Relaxed structures: Im-3m Na(100) on Fm-3m Yb(100)

4 cells of Na(100) on 5 of Yb(100), with [010] along [01-3]; the film is strained by +1.1% and +1.1% in the plane and −0.9% along its normal. The learned potential PET-MAD placed the film on the substrate, for up to three pairs of terminations. DFT then relaxed up to 6 Å on each side of the interface, with the rest of the substrate held and the rest of the film rigid, and the same atoms of each slab alone.

The interface (Na24Yb25), relaxed in r2SCAN+rVV10:
49
Lattice="3.7827 7.5654 0 -7.5654 3.7827 0 0 0 38.4" pbc="T T F"
Yb -3.783 3.774 7.019
Yb 0 3.774 7.019
Yb -3.783 7.557 7.019
Yb 0 7.557 7.019
Yb -3.783 11.34 7.019
Yb -1.894 1.887 9.829
Yb -5.676 5.67 9.829
Yb -1.894 5.67 9.829
Yb 1.889 5.67 9.829
Yb -1.894 9.453 9.829
Yb 0 0 12.684
Yb -3.783 3.783 12.684
Yb 0 3.783 12.684
Yb -3.783 7.565 12.684
Yb 0 7.565 12.684
Yb -1.897 1.887 15.24
Yb -5.665 5.681 15.241
Yb -1.885 5.668 15.241
Yb 1.892 5.675 15.219
Yb -1.895 9.464 15.24
Yb -0.036 0.034 17.786
Yb -3.78 3.784 17.777
Yb 0.04 3.751 17.791
Yb -0.029 7.53 17.79
Yb -3.747 7.606 17.79
Na -2.185 1.661 20.577
Na -1.661 5.382 20.567
Na -5.369 5.899 20.566
Na -2.115 9.773 20.574
Na 1.903 5.676 21.76
Na 0.012 1.973 23.124
Na -1.821 7.588 23.116
Na -3.752 3.813 23.178
Na -0.785 4.816 25.212
Na -4.729 6.797 25.177
Na 1.026 8.421 25.201
Na -2.944 10.403 25.166
Na 0.036 1.935 27.521
Na -3.746 3.827 27.521
Na 1.928 5.718 27.521
Na -1.855 7.609 27.521
Na -0.906 4.776 29.554
Na -4.688 6.667 29.554
Na 0.986 8.559 29.554
Na -2.797 10.45 29.554
Na 0.047 1.94 31.678
Na -3.736 3.832 31.678
Na 1.938 5.723 31.678
Na -1.844 7.614 31.678

The strained slab of Im-3m Na(100) alone (Na24), relaxed in r2SCAN+rVV10:
24
Lattice="3.7827 7.5654 0 -7.5654 3.7827 0 0 0 24" pbc="T T F"
Na -0.895 4.771 6.571
Na -4.677 6.662 6.571
Na 0.997 8.554 6.571
Na -2.786 10.445 6.571
Na 0.049 1.934 8.685
Na -3.734 3.825 8.685
Na 1.94 5.716 8.685
Na -1.842 7.608 8.685
Na -0.899 4.77 10.839
Na -4.681 6.661 10.839
Na 0.993 8.552 10.839
Na -2.79 10.444 10.839
Na 0.046 1.932 13.027
Na -3.737 3.823 13.027
Na 1.937 5.714 13.027
Na -1.846 7.606 13.027
Na -0.896 4.772 15.06
Na -4.679 6.664 15.06
Na 0.995 8.555 15.06
Na -2.788 10.447 15.06
Na 0.056 1.937 17.185
Na -3.726 3.828 17.185
Na 1.948 5.72 17.185
Na -1.835 7.611 17.185
